Relaxed structures: Al0.1875Ga0.8125N/Al0.8125Ga0.1875N on AlN(0001)

Each layer is strained to the substrate's lattice, and an alloy is one quasirandom cell.

A superlattice of the two layers (Al25Ga23N48), relaxed in r2SCAN:
96
Lattice="6.204 0 0 -3.102 5.3728 0 0 0 30.6796" pbc="T T T"
N -0.004 3.543 0.641
N 3.105 3.543 0.646
N 1.551 0.932 0.666
N 4.652 0.935 0.673
Al 0 1.79 1.288
Al 3.101 1.792 1.295
Ga -1.552 4.476 1.311
Ga 1.551 4.475 1.304
N 0 1.791 3.174
N 3.101 1.83 3.194
N -1.585 4.457 3.258
N 1.584 4.457 3.254
Ga 1.552 0.903 3.875
Ga 4.651 0.902 3.872
Ga 0 3.574 3.886
Al 3.101 3.573 3.876
N 1.55 0.897 5.824
N 4.653 0.897 5.822
N -0.001 3.578 5.834
N 3.101 3.578 5.772
Ga -0.001 1.788 6.499
Ga 3.102 1.796 6.487
Ga -1.559 4.474 6.485
Ga 1.558 4.475 6.485
N -0.001 1.787 8.446
N 3.102 1.791 8.436
N -1.554 4.479 8.441
N 1.553 4.48 8.441
Ga 1.553 0.897 9.118
Ga 4.65 0.897 9.121
Ga 0 3.582 9.108
Ga 3.101 3.579 9.112
N 1.554 0.933 11.082
N 4.649 0.932 11.086
N 0 3.545 11.06
N 3.101 3.541 11.059
Al 0.001 1.788 11.686
Al 3.1 1.79 11.703
Ga -1.553 4.476 11.708
Ga 1.552 4.475 11.713
N 0.002 1.791 13.571
N 3.099 1.829 13.603
N -1.583 4.458 13.656
N 1.582 4.455 13.665
Ga 1.548 0.901 14.283
Ga 4.655 0.904 14.274
Ga -0.003 3.571 14.293
Al 3.105 3.574 14.278
N 1.517 0.879 16.243
N 4.69 0.919 16.221
N 3.139 3.599 16.169
N -0.033 3.559 16.251
Al -1.555 4.475 16.847
Al 0.003 1.792 16.865
Ga 3.103 1.798 16.859
Ga 1.559 4.474 16.853
N -1.554 4.476 18.748
N 0 1.79 18.758
N 3.104 1.794 18.808
N 1.555 4.477 18.808
Al 1.548 0.892 19.37
Al 4.658 0.899 19.384
Al -0.005 3.58 19.371
Al 3.108 3.585 19.388
N 1.552 0.895 21.259
N 4.653 0.898 21.27
N -0.002 3.582 21.265
N 3.105 3.581 21.272
Al 0.002 1.79 21.866
Al 3.1 1.79 21.876
Al -1.551 4.481 21.869
Al 1.552 4.478 21.867
N 0.003 1.754 23.749
N 3.099 1.79 23.775
N -1.582 4.5 23.751
N 1.582 4.496 23.755
Al 1.549 0.895 24.384
Al 4.656 0.898 24.37
Ga -0.002 3.581 24.396
Al 3.105 3.584 24.372
N 1.517 0.877 26.28
N 4.689 0.917 26.257
N -0.033 3.564 26.345
N 3.138 3.604 26.26
Al 0.002 1.784 26.925
Ga 3.103 1.791 26.92
Al -1.556 4.485 26.927
Ga 1.559 4.485 26.937
N -0.001 1.785 28.822
N -1.555 4.483 28.826
N 3.103 1.79 28.872
N 1.554 4.483 28.888
Al -0.007 3.577 29.434
Al 1.547 0.896 29.45
Al 4.657 0.903 29.462
Al 3.108 3.583 29.45

A superlattice of the two layers (Al25Ga23N48), relaxed in r2SCAN:
96
Lattice="6.204 0 0 -3.102 5.3728 0 0 0 30.6796" pbc="T T T"
N 0.001 1.792 0.604
N 3.102 1.831 0.621
N -1.584 4.458 0.624
N 1.585 4.457 0.62
Ga 1.552 0.895 1.282
Ga 4.652 0.895 1.279
Ga 0.001 3.584 1.284
Al 3.102 3.582 1.272
N 1.551 0.896 3.228
N 4.653 0.896 3.227
N 0 3.583 3.233
N 3.102 3.583 3.171
Ga 0 1.79 3.898
Ga 3.102 1.799 3.885
Ga -1.559 4.475 3.889
Ga 1.558 4.475 3.889
N -0.001 1.789 5.847
N 3.102 1.791 5.837
N -1.554 4.48 5.846
N 1.553 4.48 5.846
Ga 1.553 0.899 6.524
Ga 4.65 0.899 6.524
Ga 0 3.582 6.512
Ga 3.101 3.579 6.515
N 1.553 0.933 8.49
N 4.65 0.933 8.49
N -0.001 3.545 8.466
N 3.101 3.541 8.462
Al -0.001 1.789 9.096
Al 3.101 1.791 9.109
Ga -1.554 4.476 9.115
Ga 1.552 4.476 9.115
N -0.001 1.791 10.984
N 3.101 1.831 11.007
N -1.585 4.457 11.066
N 1.584 4.457 11.066
Ga 1.55 0.902 11.684
Ga 4.652 0.902 11.684
Ga -0.001 3.574 11.697
Al 3.101 3.573 11.686
N 1.55 0.897 13.636
N 4.653 0.897 13.636
N -0.001 3.577 13.644
N 3.101 3.577 13.582
Ga -0.001 1.789 14.318
Ga 3.101 1.797 14.302
Ga -1.56 4.473 14.298
Ga 1.558 4.473 14.297
N -0.001 1.79 16.273
N 3.102 1.793 16.262
N -1.554 4.476 16.261
N 1.553 4.476 16.262
Al 1.553 0.895 16.855
Al 4.65 0.894 16.856
Al 0 3.583 16.856
Al 3.101 3.58 16.859
N 1.554 0.896 18.742
N 4.649 0.895 18.746
N 0 3.583 18.748
N 3.101 3.579 18.747
Al 0.001 1.788 19.343
Al -1.553 4.479 19.346
Al 1.552 4.478 19.349
Al 3.1 1.789 19.357
N 0.002 1.753 21.227
N -1.583 4.498 21.229
N 1.582 4.495 21.236
N 3.1 1.789 21.255
Al 1.548 0.894 21.86
Al 4.655 0.898 21.851
Ga -0.003 3.58 21.873
Al 3.105 3.582 21.851
N 4.69 0.917 23.736
N 3.139 3.603 23.736
N 1.517 0.876 23.758
N -0.032 3.563 23.821
Al 0.003 1.784 24.405
Ga 3.103 1.791 24.398
Al -1.555 4.483 24.402
Ga 1.56 4.483 24.408
N 0.001 1.788 26.301
N 3.104 1.792 26.35
N -1.553 4.48 26.297
N 1.555 4.48 26.357
Al 1.548 0.892 26.92
Al 4.658 0.899 26.932
Al -0.005 3.581 26.913
Al 3.109 3.586 26.927
N 1.551 0.893 28.81
N 4.654 0.897 28.817
N -0.002 3.583 28.806
N 3.106 3.583 28.808
Al 0.001 1.792 29.407
Al 3.102 1.794 29.413
Al -1.552 4.476 29.416
Al 1.553 4.475 29.41
